Relaxed structures from a DFT study of these cases:
- Ge on In's site with added H near the interface of amorphous HfO2 on amorphous In3GaZn2O8
- Ge on In's site near the interface of amorphous HfO2 on amorphous In3GaZn2O8

They can include metastable forms and reference structures, such as a clean host or a free molecule. Learned potentials proposed many of the starting structures, and made any amorphous part.

A periodic cell (Ga10GeHHf40In29O160Zn20, charge +2), relaxed in r2SCAN:
261
Lattice="11 0 0 0 11 0 0 0 26.6804" pbc="T T T"
O 4.357 5.722 0.348
In 1.735 9.244 0.259
O 5.071 0.003 0.518
Ga 0.861 4.078 0.747
O 3.48 8.249 0.746
O 10.54 5.4 0.932
In 9.646 1.832 0.951
Zn 5.079 1.877 1.048
O 0.408 7.798 1.143
O 7.006 5.298 1.446
Zn 6.923 7.392 1.424
O 7.432 9.636 1.481
O 8.87 7.337 1.615
In 9.631 9.395 1.794
O 0.592 2.613 1.921
O 0.722 10.223 1.912
In 1.907 0.959 1.954
O 1.954 5.031 2.021
In 4.88 9.497 1.958
In 3.675 6.497 2.127
Zn 7.232 0.424 2.209
In 8.893 5.263 2.334
O 3.58 2.18 2.383
Ga 0.745 6.451 2.404
O 9.246 0.41 2.486
O 6.403 2.262 2.522
Zn 5.914 4.111 2.451
O 9.147 3.204 2.781
O 5.409 7.604 2.782
O 3.159 10.429 2.938
Zn 3.031 3.786 3.312
O 2.127 7.325 3.317
O 4.607 5.01 3.503
O 5.827 10.704 3.534
O 10.54 5.889 3.683
In 1.57 9.251 3.685
Zn 4.31 0.896 3.763
Zn 7.75 2.4 3.942
O 10.291 9.097 3.899
In 10.998 3.434 3.964
O 7.926 5.642 4.246
O 0.694 1.325 4.263
In 9.993 0.134 4.517
In 5.82 6.568 4.654
In 9.283 7.384 4.67
O 1.883 3.867 4.866
O 8.053 0.684 4.958
O 7.322 8.078 4.971
In 6.677 9.948 5.304
O 3.574 1.454 5.417
O 7.104 3.095 5.667
O 9.847 3.702 5.678
O 3.891 6.908 5.69
O 1.892 9.3 5.747
Ga 8.141 4.649 5.834
In 1.591 1.37 6.169
In 2.662 5.266 6.197
O 4.769 9.761 6.344
O 6.334 5.469 6.36
O 10.742 0.1 6.549
Ga 3.399 8.485 6.469
O 10.004 7.957 6.55
Ga 4.323 0.509 6.801
Zn 5.525 3.614 6.835
In 7.693 1.445 6.94
Zn 0.383 9.245 6.977
O 7.484 10.377 7.209
O 5.625 1.627 7.429
O 3.856 4.257 7.54
O 8.818 5.37 7.466
O 1.102 5.516 7.518
In 10.597 4.014 7.689
O 2.793 0.467 7.814
O 0.887 2.319 7.941
Ga 9.25 7.102 7.938
O 9.105 2.344 8.116
Zn 6.629 6.018 8.139
O 2.878 8.135 8.244
In 10.406 0.625 8.578
O 7.641 7.584 8.784
O 6.387 4.14 8.875
Zn 1.517 6.817 8.867
O 0.609 9.747 8.938
In 7.089 9.749 9.1
O 10.515 7.061 9.299
In 2.82 9.977 9.288
Zn 5.481 1.373 9.429
Zn 2.153 2.018 9.38
In 4.378 4.454 9.554
O 4.99 10.449 9.602
O 9.114 10.072 9.749
O 7.332 1.167 9.762
In 8.075 3.345 9.781
O 10.091 4.259 9.813
O 5.38 6.533 9.82
O 4.019 2.46 9.905
Ga 10.503 8.863 10.301
O 2.9 5.95 10.398
O 10.53 1.226 10.542
O 2.398 0.401 10.767
Ga 9.88 5.91 10.776
Ge 4.147 7.121 10.923
H 2.015 8.373 10.91
In 7.186 7.12 10.997
O 1.174 7.888 10.988
O 1.7 3.059 11.141
O 6.63 9.075 11.125
O 8.059 5.292 11.183
O 3.636 8.769 11.166
In 8.634 0.603 11.313
O 9.257 7.693 11.347
Ga 5.143 10.124 11.529
In 10.667 3.054 11.673
O 8.544 2.722 11.783
Zn 0.834 0.369 11.908
In 3.558 1.932 11.956
O 4.042 4.085 12.075
O 5.409 0.891 12.218
In 2.051 4.863 12.163
O 10.909 5.277 12.191
O 10.768 9.724 12.158
O 5.081 6.771 12.441
Zn 8.105 4.249 12.931
O 7.98 10.665 13.023
In 1.093 8.324 13.088
In 9.002 8.805 13.14
O 10.765 1.474 13.168
Ga 4.96 5.077 13.274
O 2.539 0.952 13.534
O 2.131 6.488 13.534
O 5.043 9.806 13.503
O 6.421 4.164 13.772
O 1.175 3.843 13.931
O 7.555 7.519 13.861
Zn 5.753 8.053 13.968
O 10.454 7.519 14.065
Hf 6.28 0.397 14.212
O 9.268 4.574 14.419
Zn 3.326 10.371 14.409
Hf 0.048 5.584 14.454
Zn 9.722 0.703 14.742
Hf 1.135 1.98 14.738
O 2.214 8.762 14.772
O 5.197 1.944 15.05
O 4.295 5.293 14.984
O 7.989 0.418 15.403
O 0.423 10.885 15.362
Zn 8.274 6.716 15.49
Hf 3.075 6.932 15.453
O 4.844 7.953 15.648
O 10.402 2.381 15.717
Hf 5.84 3.894 15.771
O 1.491 5.771 15.999
O 5.676 10.675 16.039
O 2.445 2.416 16.218
O 9.989 5.948 16.29
O 3.013 10.778 16.313
O 7.486 2.804 16.364
O 6.968 5.449 16.36
Hf 9.25 3.883 16.46
Hf 1.298 9.728 16.723
Hf 4.297 1.232 16.828
O 7.639 7.964 16.964
Hf 5.784 8.92 17.184
Hf 7.796 0.946 17.348
O 4.677 3.405 17.319
O 2.469 7.827 17.319
O 10.774 8.286 17.392
O 0.082 4.087 17.642
Hf 0.6 6.416 17.746
O 9.479 10.693 17.658
Hf 1.967 3.322 17.929
O 8.59 4.634 18.237
O 5.92 1.258 18.257
O 9.203 2.073 18.294
Hf 7.059 6.016 18.341
Hf 9.005 8.814 18.323
O 5.285 7.37 18.392
O 4.473 9.882 18.504
O 7.193 10.033 18.464
O 1.258 10.665 18.5
O 3.341 1.89 18.66
O 2.158 5.156 18.768
O 0.871 2.119 19.146
Hf 10.454 0.552 19.27
O 5.96 4.814 19.337
Hf 5.224 2.993 19.433
Hf 3.581 8.135 19.378
Hf 10.014 3.67 19.48
O 10.644 5.857 19.541
O 8.317 7.196 19.47
O 1.457 7.694 19.741
O 9.989 9.479 19.993
Hf 5.877 10.681 20.023
Hf 2.484 0.668 20.087
O 6.818 2.418 20.474
O 4.506 1.025 20.704
O 9.8 1.933 20.742
Hf 1.508 5.764 20.686
O 3.609 6.574 20.668
O 2.7 9.693 20.723
O 8.686 4.513 20.762
O 5.067 9.024 20.895
O 0.623 0.171 21.024
O 4.293 3.678 21.139
O 0.468 3.98 21.061
Hf 9.267 6.361 21.164
Hf 0.685 9.063 21.202
O 7.327 10.642 21.351
O 2.293 1.916 21.712
O 0.086 6.976 21.901
Hf 7.461 3.453 21.988
Hf 0.312 2.129 22.099
O 7.998 7.63 22.091
Hf 4.401 5.484 22.221
O 6.414 5.189 22.396
Hf 4.142 2.137 22.649
O 2.259 5.629 22.563
Hf 3.897 9.117 22.59
Hf 8.191 9.541 22.672
O 1.954 8.555 22.823
O 10.204 9.402 22.802
O 4.198 0.015 23.108
O 8.869 5.405 23.109
O 6.18 2.339 23.253
O 8.874 2.624 23.289
O 4.801 7.359 23.278
O 4.035 4.043 23.624
O 0.605 0.664 23.734
O 0.435 3.241 23.822
Hf 7.257 6.591 23.813
Hf 1.352 6.864 23.851
O 7.27 8.651 24.277
O 8.608 10.932 24.269
Hf 9.728 4.201 24.543
O 3.214 1.822 24.552
Hf 7.509 1.717 24.704
Hf 10.502 10.247 24.697
O 6.133 0.184 24.931
O 10.931 5.903 24.924
O 3.734 9.185 24.866
O 5.755 5.786 25.006
O 2.805 6.296 25.077
O 0.584 8.498 25.248
Hf 4.129 0.107 25.255
Hf 1.181 1.892 25.273
O 8.068 3.508 25.525
O 8.392 6.28 25.526
Hf 3.884 4.303 25.597
Hf 4.486 7.372 25.604
Hf 7.284 9.882 26.079
O 10.847 0.567 26.21
O 10.619 3.132 26.208
O 9.294 9.148 26.228
O 5.335 3.127 26.313
O 2.196 3.494 26.295
Zn 6.786 4.705 26.311
Hf 10.035 7.111 26.363
O 2.391 0.303 26.509
O 6.039 8.287 26.574
O 7.92 0.96 26.675

A periodic cell (Ga10GeHHf40In29O160Zn20, charge +2), relaxed in r2SCAN:
261
Lattice="11 0 0 0 11 0 0 0 26.6804" pbc="T T T"
O 4.356 5.744 0.338
In 1.73 9.259 0.266
O 5.069 0.019 0.523
Ga 0.853 4.087 0.748
O 3.479 8.267 0.736
In 9.64 1.84 0.95
O 10.525 5.401 0.915
Zn 5.05 1.888 1.08
O 0.409 7.797 1.138
O 7.01 5.307 1.428
Zn 6.915 7.396 1.427
O 7.423 9.649 1.48
O 8.864 7.344 1.615
In 9.624 9.398 1.786
O 0.591 2.622 1.922
O 0.71 10.227 1.91
In 1.894 0.966 1.982
O 1.953 5.052 1.998
In 4.869 9.512 1.962
In 3.666 6.513 2.118
Zn 7.214 0.431 2.217
In 8.891 5.252 2.325
O 3.575 2.174 2.436
Zn 5.919 4.124 2.439
Ga 0.741 6.457 2.407
O 9.235 0.413 2.468
O 6.425 2.281 2.49
O 9.155 3.198 2.783
O 5.397 7.617 2.774
O 3.14 10.424 2.945
Zn 3.029 3.813 3.313
O 2.12 7.337 3.313
O 4.61 5.024 3.478
O 5.797 10.722 3.538
O 10.524 5.893 3.667
In 1.55 9.252 3.694
Zn 4.255 0.869 3.833
Zn 7.742 2.409 3.933
O 10.276 9.097 3.889
In 0.01 3.419 3.982
O 7.906 5.623 4.234
O 0.704 1.305 4.264
In 9.966 0.144 4.483
In 9.243 7.378 4.623
In 5.782 6.567 4.654
O 1.873 3.948 4.835
O 8.024 0.682 4.931
O 7.29 8.072 4.945
In 6.652 9.943 5.297
O 3.526 1.367 5.506
O 7.077 3.081 5.659
O 9.834 3.691 5.673
O 3.853 6.909 5.689
Ga 8.122 4.633 5.825
O 1.884 9.336 5.76
In 1.555 1.179 6.212
In 2.619 5.282 6.241
O 6.304 5.45 6.34
O 4.771 9.725 6.364
O 10.664 0.058 6.506
O 9.976 7.885 6.508
Ga 3.381 8.48 6.504
Zn 5.492 3.581 6.811
Ga 4.286 0.434 6.91
In 7.663 1.43 6.92
Zn 0.317 9.198 6.923
O 7.493 10.361 7.19
O 5.6 1.597 7.436
O 3.842 4.235 7.529
O 8.778 5.31 7.475
O 1.097 5.49 7.61
In 10.602 3.97 7.684
O 2.762 0.323 7.928
O 0.864 2.237 7.932
Ga 9.216 7.049 7.901
O 9.083 2.324 8.094
Zn 6.592 5.984 8.119
O 2.891 8.066 8.259
In 10.335 0.582 8.554
O 7.608 7.561 8.741
O 0.506 9.748 8.827
O 6.361 4.117 8.87
Zn 1.484 6.823 8.993
In 7.058 9.714 9.072
Zn 2.171 1.873 9.338
O 10.439 7.003 9.275
Zn 5.466 1.315 9.437
In 4.357 4.405 9.536
In 2.631 9.768 9.467
O 5.017 10.394 9.609
O 9.071 10.02 9.749
O 7.326 1.165 9.751
In 8.046 3.309 9.766
O 10.07 4.215 9.812
O 5.394 6.51 9.824
O 4.005 2.412 9.902
Ga 10.509 8.816 10.259
O 2.919 5.902 10.409
O 10.48 1.17 10.528
O 2.382 0.337 10.817
Ga 9.876 5.883 10.764
O 1.236 8.069 10.751
Ge 4.139 7.129 10.865
In 7.222 7.11 10.931
O 1.674 2.964 11.107
O 8.05 5.263 11.179
O 3.724 8.766 11.248
O 6.685 9.051 11.162
In 8.588 0.535 11.301
O 9.262 7.652 11.351
Ga 5.184 10.087 11.529
In 10.629 3.005 11.596
O 8.516 2.679 11.781
Zn 0.792 0.361 11.897
In 3.57 1.865 11.944
O 4.037 4.008 12.103
In 2.043 4.742 12.097
O 5.441 0.865 12.221
O 10.946 5.258 12.168
O 10.737 9.735 12.156
O 4.979 6.736 12.475
In 1.226 8.338 12.81
Zn 8.062 4.201 12.909
H 3.353 6.805 13.024
In 9.075 8.771 13.139
O 8.014 10.647 13.066
O 10.799 1.508 13.162
Ga 4.939 5.02 13.297
O 2.455 6.532 13.316
O 5.089 9.806 13.538
O 2.576 0.971 13.571
O 6.41 4.148 13.814
O 1.231 3.909 13.943
O 7.615 7.523 13.895
O 10.648 7.481 13.916
Zn 5.813 8.056 13.949
Hf 6.303 0.403 14.219
O 9.211 4.561 14.409
Hf 10.963 5.561 14.414
Zn 3.335 10.356 14.383
O 2.25 8.712 14.645
Zn 9.741 0.724 14.709
Hf 1.157 2.017 14.716
O 4.288 5.322 15.012
O 5.196 1.942 15.085
O 8.016 0.479 15.405
O 0.446 10.928 15.371
Zn 8.219 6.704 15.53
Hf 3.122 7.029 15.536
O 10.419 2.421 15.686
O 4.913 7.977 15.655
Hf 5.804 3.904 15.81
O 1.458 5.899 15.867
O 5.734 10.696 16.075
O 2.447 2.379 16.231
O 9.955 5.955 16.255
O 3.047 10.719 16.3
O 7.464 2.832 16.4
O 6.918 5.47 16.397
Hf 9.241 3.873 16.461
Hf 1.291 9.763 16.725
Hf 4.3 1.2 16.844
O 7.658 7.979 16.991
Hf 5.817 8.946 17.211
Hf 7.799 0.959 17.348
O 4.62 3.421 17.348
O 2.504 7.861 17.323
O 10.791 8.287 17.384
O 0.121 4.126 17.6
Hf 0.59 6.393 17.691
O 9.492 10.708 17.659
Hf 2.013 3.326 17.926
O 8.618 4.669 18.227
O 5.927 1.276 18.27
O 9.23 2.107 18.258
Hf 9.031 8.828 18.336
Hf 7.067 6.032 18.368
O 5.301 7.394 18.413
O 4.495 9.918 18.515
O 7.217 10.052 18.49
O 1.264 10.693 18.49
O 3.348 1.873 18.669
O 2.166 5.198 18.715
O 0.882 2.155 19.136
Hf 10.467 0.582 19.263
O 5.974 4.812 19.343
Hf 5.228 2.997 19.45
Hf 3.61 8.171 19.411
Hf 10.045 3.7 19.462
O 10.664 5.886 19.518
O 8.335 7.217 19.485
O 1.493 7.736 19.759
O 10.008 9.505 19.995
Hf 5.893 10.714 20.04
Hf 2.492 0.692 20.114
O 6.829 2.421 20.48
O 4.515 1.05 20.723
O 9.81 1.967 20.722
O 8.7 4.525 20.74
Hf 1.53 5.798 20.662
O 3.633 6.576 20.654
O 2.713 9.729 20.743
O 5.073 9.048 20.904
O 0.625 0.2 21.021
O 0.483 4.011 21.048
O 4.29 3.694 21.14
Hf 9.286 6.369 21.165
Hf 0.697 9.086 21.21
O 7.337 10.657 21.368
O 2.294 1.942 21.727
O 0.102 6.992 21.888
Hf 7.486 3.467 21.985
Hf 0.308 2.159 22.105
O 8.014 7.63 22.093
Hf 4.409 5.501 22.227
O 6.422 5.196 22.39
O 2.267 5.652 22.545
Hf 3.905 9.143 22.612
Hf 4.151 2.159 22.664
Hf 8.203 9.542 22.675
O 1.964 8.575 22.83
O 10.218 9.406 22.801
O 4.201 0.042 23.117
O 8.876 5.398 23.093
O 6.193 2.356 23.249
O 8.901 2.627 23.277
O 4.807 7.375 23.274
O 4.04 4.059 23.627
O 0.604 0.683 23.731
O 0.444 3.264 23.824
Hf 7.265 6.593 23.813
Hf 1.358 6.876 23.845
O 7.276 8.655 24.274
O 8.619 10.932 24.26
Hf 9.73 4.216 24.549
O 3.218 1.842 24.563
Hf 7.525 1.714 24.692
Hf 10.511 10.256 24.699
O 6.138 0.194 24.929
O 10.939 5.916 24.916
O 3.75 9.205 24.864
O 5.76 5.797 25.001
O 2.81 6.308 25.065
O 0.591 8.509 25.247
Hf 4.133 0.128 25.269
Hf 1.183 1.9 25.277
O 8.058 3.513 25.504
O 8.408 6.273 25.51
Hf 3.873 4.319 25.602
Hf 4.493 7.385 25.602
Hf 7.287 9.891 26.08
O 10.852 0.57 26.209
O 10.613 3.132 26.205
O 9.294 9.152 26.224
O 5.309 3.146 26.345
O 2.187 3.508 26.294
Zn 6.771 4.695 26.305
Hf 10.039 7.117 26.361
O 2.393 0.32 26.517
O 6.046 8.294 26.568
O 7.932 0.965 26.656

A periodic cell (Ga10GeHHf40In29O160Zn20, charge +2), relaxed in r2SCAN:
261
Lattice="11 0 0 0 11 0 0 0 26.6804" pbc="T T T"
In 1.721 9.262 0.247
O 4.348 5.754 0.339
O 5.04 0.037 0.529
Ga 0.851 4.088 0.75
O 3.467 8.276 0.742
In 9.638 1.847 0.947
O 10.525 5.408 0.927
Zn 5.023 1.901 1.08
O 0.404 7.807 1.145
O 7.006 5.326 1.424
Zn 6.909 7.413 1.424
O 7.41 9.651 1.47
O 8.858 7.35 1.634
In 9.602 9.409 1.779
O 0.58 2.628 1.93
O 0.689 10.247 1.888
In 1.892 0.976 1.963
O 1.949 5.053 2.005
In 4.855 9.523 1.958
In 3.657 6.524 2.117
Zn 7.197 0.46 2.154
In 8.88 5.253 2.328
O 3.56 2.185 2.446
Zn 5.896 4.135 2.398
Ga 0.731 6.455 2.403
O 9.217 0.423 2.466
O 6.414 2.3 2.484
O 9.143 3.204 2.805
O 5.386 7.628 2.777
O 3.119 10.43 2.96
Zn 3.021 3.825 3.328
O 2.107 7.341 3.322
O 4.607 5.029 3.471
O 5.792 10.748 3.512
In 1.503 9.257 3.645
O 10.517 5.895 3.672
Zn 4.242 0.877 3.838
Zn 7.704 2.42 3.944
O 10.26 9.116 3.893
In 10.998 3.439 3.994
O 7.898 5.617 4.25
O 0.691 1.33 4.279
In 9.954 0.173 4.476
In 5.805 6.548 4.638
In 9.235 7.381 4.615
O 8.016 0.699 4.946
O 1.867 3.969 4.856
O 7.286 8.082 4.924
In 6.668 9.963 5.257
O 3.514 1.404 5.509
O 7.067 3.087 5.691
O 9.84 3.713 5.699
O 3.865 6.903 5.673
O 1.832 9.311 5.733
Ga 8.114 4.635 5.849
In 1.543 1.201 6.221
In 2.618 5.281 6.271
Ga 3.396 8.54 6.292
O 4.76 9.776 6.274
O 6.296 5.467 6.365
O 10.651 0.07 6.509
O 9.934 7.875 6.516
Ga 4.278 0.467 6.908
In 7.648 1.426 6.946
Zn 5.489 3.606 6.875
Zn 0.257 9.202 6.903
O 7.437 10.359 7.189
O 5.584 1.615 7.467
O 8.758 5.304 7.5
O 3.853 4.309 7.596
In 10.584 3.982 7.714
O 1.106 5.517 7.657
O 2.75 0.288 7.905
O 0.869 2.256 7.945
Ga 9.163 7.052 7.917
O 9.071 2.319 8.117
Zn 6.549 5.994 8.16
O 3.079 8.069 8.178
H 3.902 7.632 8.47
In 10.352 0.58 8.566
O 7.559 7.565 8.758
O 0.555 9.717 8.791
O 6.334 4.157 8.934
In 7.063 9.727 9.091
Zn 1.404 6.69 9.151
O 10.377 6.995 9.293
Zn 2.145 1.897 9.376
Zn 5.44 1.28 9.47
In 2.64 9.79 9.508
In 4.339 4.416 9.632
O 4.944 10.352 9.623
O 7.307 1.118 9.748
O 9.109 10.025 9.712
In 8.035 3.317 9.782
O 10.055 4.221 9.824
O 5.236 6.675 9.811
O 3.993 2.399 9.899
Ga 10.515 8.804 10.247
O 10.501 1.177 10.531
O 2.892 5.893 10.479
O 1.288 8.048 10.636
O 2.364 0.368 10.815
Ga 9.812 5.882 10.8
In 7.141 7.127 10.982
O 1.7 3.007 11.143
Ge 4.086 7.085 11.115
O 8.002 5.271 11.184
O 6.719 9.12 11.16
In 8.603 0.539 11.297
O 9.22 7.662 11.355
O 3.691 8.762 11.366
In 10.65 3.017 11.62
Ga 5.178 10.076 11.558
O 8.521 2.679 11.769
Zn 0.799 0.344 11.933
In 3.57 1.881 11.958
O 4.101 4.038 12.052
O 10.829 9.662 12.095
O 5.434 0.861 12.218
In 2.07 4.76 12.211
O 10.919 5.244 12.169
O 5.261 6.713 12.453
In 1.321 8.235 12.756
Zn 8.072 4.195 12.92
In 9.144 8.776 13.148
O 8.101 10.671 13.089
O 10.783 1.488 13.159
Ga 4.972 5.037 13.293
O 2.497 6.525 13.295
O 2.57 0.963 13.562
O 5.124 9.8 13.554
O 6.418 4.107 13.812
O 10.682 7.484 13.9
O 7.666 7.577 13.943
O 1.193 3.861 13.964
Zn 5.854 8.055 14.003
Hf 6.308 0.4 14.236
O 9.225 4.566 14.411
Hf 10.991 5.57 14.412
Zn 3.339 10.342 14.371
O 2.229 8.743 14.624
Zn 9.708 0.692 14.691
Hf 1.133 1.963 14.745
O 4.298 5.276 14.991
O 5.197 1.929 15.082
O 7.996 0.453 15.43
Hf 3.1 6.98 15.37
O 0.424 10.91 15.364
Zn 8.257 6.706 15.544
O 10.387 2.385 15.691
O 4.882 7.945 15.653
Hf 5.815 3.893 15.803
O 1.48 5.859 15.877
O 5.708 10.68 16.073
O 2.442 2.379 16.227
O 9.982 5.958 16.253
O 3.033 10.733 16.287
O 7.473 2.824 16.403
O 6.928 5.463 16.382
Hf 9.251 3.873 16.45
Hf 1.306 9.726 16.7
Hf 4.293 1.196 16.839
O 7.637 7.962 17.004
Hf 5.793 8.925 17.198
O 4.627 3.409 17.342
O 2.457 7.849 17.262
Hf 7.797 0.96 17.363
O 10.768 8.29 17.379
O 0.122 4.111 17.598
Hf 0.626 6.424 17.683
O 9.474 10.704 17.671
Hf 2.01 3.328 17.92
O 8.617 4.665 18.223
O 5.92 1.267 18.273
O 9.23 2.1 18.272
Hf 9.015 8.823 18.336
Hf 7.064 6.023 18.355
O 5.285 7.383 18.414
O 4.473 9.906 18.507
O 7.198 10.039 18.485
O 1.263 10.672 18.48
O 3.346 1.872 18.665
O 2.174 5.189 18.727
O 0.886 2.144 19.133
Hf 10.472 0.573 19.253
O 5.97 4.806 19.337
Hf 5.223 2.992 19.44
Hf 3.593 8.156 19.385
Hf 10.046 3.695 19.455
O 10.667 5.879 19.512
O 8.325 7.206 19.485
O 1.48 7.723 19.732
O 9.997 9.49 19.999
Hf 5.883 10.699 20.03
Hf 2.489 0.677 20.095
O 6.823 2.42 20.48
O 4.51 1.041 20.717
O 9.814 1.957 20.724
O 8.703 4.518 20.744
Hf 1.522 5.787 20.655
O 3.618 6.583 20.662
O 2.706 9.712 20.734
O 5.066 9.037 20.897
O 0.625 0.189 21.015
O 0.484 4.002 21.046
O 4.288 3.69 21.139
Hf 9.283 6.365 21.149
Hf 0.691 9.078 21.195
O 7.327 10.654 21.363
O 2.295 1.93 21.716
O 0.097 6.99 21.884
Hf 7.477 3.466 21.979
Hf 0.313 2.151 22.09
O 8.013 7.628 22.09
Hf 4.401 5.495 22.22
O 6.415 5.198 22.387
O 2.259 5.641 22.546
Hf 3.896 9.136 22.595
Hf 4.144 2.151 22.653
Hf 8.199 9.54 22.663
O 1.954 8.569 22.826
O 10.212 9.41 22.798
O 4.199 0.032 23.114
O 8.87 5.399 23.097
O 6.186 2.354 23.252
O 8.885 2.626 23.281
O 4.795 7.375 23.277
O 4.035 4.056 23.626
O 0.603 0.678 23.727
O 0.434 3.258 23.819
Hf 7.261 6.593 23.805
Hf 1.35 6.87 23.833
O 7.271 8.654 24.267
O 8.606 10.929 24.263
Hf 9.724 4.212 24.541
O 3.21 1.837 24.556
Hf 7.516 1.717 24.69
Hf 10.504 10.258 24.688
O 6.129 0.194 24.937
O 10.931 5.915 24.919
O 3.726 9.205 24.868
O 5.753 5.8 24.998
O 2.8 6.307 25.065
O 0.578 8.507 25.244
Hf 4.123 0.126 25.261
Hf 1.175 1.904 25.269
O 8.058 3.512 25.512
O 8.399 6.283 25.516
Hf 3.866 4.327 25.598
Hf 4.483 7.388 25.593
Hf 7.285 9.884 26.063
O 10.836 0.581 26.198
O 10.612 3.143 26.208
O 9.29 9.151 26.225
O 2.186 3.505 26.297
Zn 6.776 4.71 26.296
O 5.303 3.164 26.357
Hf 10.037 7.117 26.36
O 2.379 0.325 26.513
O 6.033 8.302 26.561
O 7.92 0.966 26.666
